Relaxed surfaces of EuPb2As2 (P-3m1)

Miller indices refer to the conventional cell with roughly a = 4.2 Å, c = 9.5 Å. A slab's termination, or an adsorbate's site, needn't be the most stable one. Unless it was free, the lattice is the bulk crystal's, which may come from another functional.

A (0001) slab (4 As, 2 Eu and 4 Pb atoms, net moment 13.9 μB), relaxed in r2SCAN+rVV10:
10
Lattice="4.2358 0 0 -2.1179 3.6683 0 0 0 31.647" pbc="T T F"
Pb 2.118 1.223 7.731
As 0 2.446 9.207
Eu 0 0 11.024
As 2.118 1.223 12.833
Pb 0 2.446 14.316
Pb 2.118 1.223 17.331
As 0 2.446 18.814
Eu 0 0 20.623
As 2.118 1.223 22.44
Pb 0 2.446 23.916

A (10-13) slab (10 As, 5 Eu and 10 Pb atoms, net moment 35 μB), relaxed in r2SCAN+rVV10:
25
Lattice="4.2358 0 0 2.1179 14.6038 0 0 0 26.8541" pbc="T T F"
Pb 4.236 2.519 7.729
As 2.118 4.339 8.097
Eu 4.236 6.317 8.727
As 2.118 8.447 9.167
Pb 4.236 10.196 9.75
Pb 4.236 14.175 10.135
As 4.236 1.452 10.466
Eu 2.118 3.532 11.004
As 4.236 5.648 11.628
Pb 2.118 7.576 11.912
Pb 2.118 11.373 12.531
As 4.236 13.297 12.853
Eu 4.236 0.782 13.427
As 2.118 2.872 14.001
Pb 4.236 4.795 14.323
Pb 4.236 8.593 14.942
As 2.118 10.52 15.227
Eu 4.236 12.637 15.85
As 4.236 0.113 16.389
Pb 2.118 1.993 16.719
Pb 2.118 5.973 17.104
As 4.236 7.722 17.687
Eu 2.118 9.851 18.127
As 4.236 11.83 18.757
Pb 2.118 13.65 19.125

A (10-11) slab (6 As, 3 Eu and 6 Pb atoms, net moment 19.5 μB), relaxed in r2SCAN+rVV10:
15
Lattice="4.2358 0 0 2.1179 10.2772 0 0 0 24.5312" pbc="T T F"
Pb 2.118 2.652 8.035
As 4.236 0.85 8.372
Eu 4.236 9.036 8.947
As 2.118 6.962 9.281
Pb 4.236 5.184 9.842
Pb 4.236 1.34 11.229
As 4.236 9.782 11.814
Eu 2.118 7.658 12.266
As 4.236 5.535 12.717
Pb 2.118 3.699 13.302
Pb 4.236 10.133 14.689
As 2.118 8.355 15.251
Eu 4.236 6.281 15.584
As 2.118 4.189 16.16
Pb 4.236 2.387 16.496

A (10-12) slab (8 As, 4 Eu and 8 Pb atoms, net moment 28 μB), relaxed in r2SCAN+rVV10:
20
Lattice="4.2358 0 0 0 12.0826 0 0 0 24.4583" pbc="T T F"
As 2.118 5.576 7.734
Pb 0 3.713 7.758
Eu 0 7.648 7.958
As 2.118 9.83 7.976
Pb 0 11.663 8.201
As 0 3.242 10.645
Pb 2.118 1.317 10.703
Eu 2.118 5.386 10.752
Pb 2.118 9.522 10.841
As 0 7.579 10.933
As 2.118 0.995 13.526
Pb 0 11.134 13.618
Eu 0 3.187 13.706
As 2.118 5.331 13.813
Pb 0 7.256 13.755
Pb 2.118 8.993 16.258
Eu 2.118 0.925 16.5
As 0 10.826 16.483
As 0 2.997 16.725
Pb 2.118 4.86 16.7

A (20-21) slab (12 As, 6 Eu and 12 Pb atoms, net moment 42 μB), relaxed in r2SCAN+rVV10 with the first 12 atoms held:
30
Lattice="4.2358 0 0 2.1179 19.5477 0 0 0 28.0359" pbc="T T F"
As 4.236 6.734 12.177
As 2.118 0.63 12.256
Pb 2.118 5.047 13.1
Pb 4.236 11.747 13.135
Eu 2.118 18.171 13.117
As 4.236 16.164 13.979
As 2.118 10.06 14.057
Pb 2.118 1.629 14.936
Eu 4.236 8.053 14.919
Pb 2.118 14.477 14.901
As 2.118 6.046 15.78
As 2.118 19.489 15.859
Pb 2.118 3.096 8.493
As 4.236 1.272 8.571
Eu 4.236 18.881 9.584
Pb 2.118 12.388 9.858
As 2.118 16.92 10.319
As 4.236 10.648 10.445
Pb 4.236 15.282 11.211
Pb 4.236 2.335 11.338
Eu 2.118 8.685 11.417
Eu 4.236 17.539 16.619
Pb 4.236 4.341 16.698
Pb 2.118 10.941 16.825
As 2.118 15.576 17.591
As 4.236 9.304 17.717
Pb 4.236 13.835 18.178
Eu 2.118 7.343 18.452
Pb 2.118 3.58 19.543
As 4.236 5.404 19.465
